Relaxed structures from a DFT study of the aqueous cleavage of the Si-Si bond of SiF-Si under the dimer of a nine-atom cage cut from Si(100) and capped with H (a cluster model of silicon) by water; 3 further explicit waters

They can include metastable forms and fragments. Learned potentials proposed many of the starting structures.

The reactants' complex (1 F, 21 H, 4 O and 9 Si atoms, singlet), relaxed in B3LYP-D4 in a continuum of water:
35
pbc="F F F"
F 1.591 -2.192 0.545
Si 0.313 -1.632 -0.347
Si -1.757 -1.969 0.716
Si -3.003 -0.29 -0.364
Si -1.599 1.553 0.027
Si 0.462 0.71 -0.734
Si 0.355 0.889 -3.08
Si -0.977 -0.969 -3.621
Si -3.118 -0.724 -2.674
Si 0.199 -2.647 -2.466
O 3.734 1.61 1.945
O 2.625 -0.763 2.818
O 0.348 0.586 3.529
O 1.38 2.918 2.517
H -2.283 -3.348 0.539
H -1.661 -1.661 2.17
H -4.372 -0.137 0.202
H -2.001 2.775 -0.72
H -1.577 1.868 1.48
H 1.666 1.329 -0.125
H 1.7 0.741 -3.702
H -0.228 2.187 -3.513
H -1.082 -1.237 -5.082
H -3.826 0.4 -3.346
H -3.905 -1.967 -2.908
H 1.557 -2.82 -3.051
H -0.488 -3.965 -2.428
H 4.441 1.928 2.527
H 2.949 2.173 2.158
H 3.098 0.034 2.472
H 0.916 2.131 2.9
H 1.114 0.011 3.275
H -0.417 0.215 3.065
H 2.419 -1.298 2.034
H 1.428 3.56 3.24

The products' complex (1 F, 21 H, 4 O and 9 Si atoms, singlet), relaxed in B3LYP-D4 in a continuum of water:
35
pbc="F F F"
F 1.047 3.4 -0.015
Si 0.786 1.779 0
Si 2.351 0.778 -1.465
Si 3.435 -0.804 -0.098
Si 3.424 0.221 2.021
Si 1.207 0.985 2.183
Si -0.163 -0.885 2.533
Si -0.011 -2.424 0.762
Si 2.211 -2.799 0.089
Si -1.292 -1.842 -1.121
O -0.742 1.505 -0.51
O -2.136 1.629 -2.876
O -2.92 1.64 0.912
O -4.422 1.422 -1.348
H 1.722 0.192 -2.676
H 3.337 1.813 -1.884
H 4.811 -1.102 -0.587
H 4.38 1.361 2.066
H 3.774 -0.732 3.108
H 0.998 2.024 3.229
H -1.583 -0.466 2.696
H 0.255 -1.57 3.789
H -0.56 -3.719 1.263
H 2.892 -3.67 1.088
H 2.205 -3.521 -1.214
H -1.676 -3.106 -1.808
H -2.531 -1.117 -0.75
H -1.96 0.841 -3.412
H -0.508 -1.026 -2.078
H -1.523 1.557 -2.108
H -4.992 2.183 -1.536
H -1.541 1.551 0.108
H -3.045 0.848 1.458
H -3.565 1.552 0.164
H -3.666 1.502 -1.981

An intermediate (1 F, 21 H, 4 O and 9 Si atoms, singlet), relaxed in B3LYP-D4 in a continuum of water:
35
pbc="F F F"
F 2.492 2.159 1.431
Si 1.231 1.139 1.209
Si -0.305 1.394 2.998
Si -2.311 1.976 1.913
Si -1.547 3.19 0.047
Si 0.123 1.759 -0.78
Si -0.952 -0.107 -1.725
Si -2.053 -1.391 -0.09
Si -3.441 0.08 1.109
Si -0.45 -2.438 1.309
O 3.108 -1.342 -0.942
O 1.957 -0.355 1.168
O 1.598 -3.303 -1.616
O 3.231 0.373 -2.86
H -0.408 0.181 3.85
H 0.158 2.53 3.844
H -3.191 2.787 2.802
H -0.98 4.507 0.452
H -2.625 3.433 -0.949
H 1.055 2.413 -1.746
H 0.07 -0.923 -2.442
H -1.887 0.411 -2.767
H -3.008 -2.262 -0.855
H -4.054 -0.63 2.27
H -4.572 0.574 0.269
H -0.228 -3.652 0.406
H -1.393 -3.093 2.299
H 3.134 -0.643 -1.688
H 2.496 -2.118 -1.23
H 1.281 -1.109 1.371
H 4.126 0.742 -2.936
H 0.966 -3.467 -0.886
H 1.04 -3.037 -2.365
H 2.691 -0.92 -0.117
H 2.65 1.145 -2.754

A reactant or product on its own (1 F, 15 H, 1 O and 9 Si atoms, singlet), relaxed in B3LYP-D4 in a continuum of water:
26
pbc="F F F"
O -1.347 2.213 -1.145
Si -0.632 2.213 0.341
F -0.918 3.673 1.027
Si 1.714 1.869 0.333
Si 1.945 -0.224 1.39
Si 1.589 -2.013 -0.088
Si -0.441 -1.814 -1.257
Si -0.129 -0.374 -3.088
Si -2.23 -1.187 0.135
Si -1.626 0.516 1.63
Si 0.172 -0.246 2.937
H -0.934 2.69 -1.882
H 2.345 2.917 1.182
H 2.309 1.924 -1.027
H 3.278 -0.365 2.041
H 2.706 -2.098 -1.07
H 1.583 -3.275 0.704
H -0.776 -3.153 -1.825
H -1.422 0.126 -3.621
H 0.725 0.783 -2.727
H 0.562 -1.136 -4.163
H -3.375 -0.744 -0.707
H -2.666 -2.383 0.909
H -2.791 1.007 2.416
H 0.434 0.686 4.068
H -0.075 -1.605 3.489
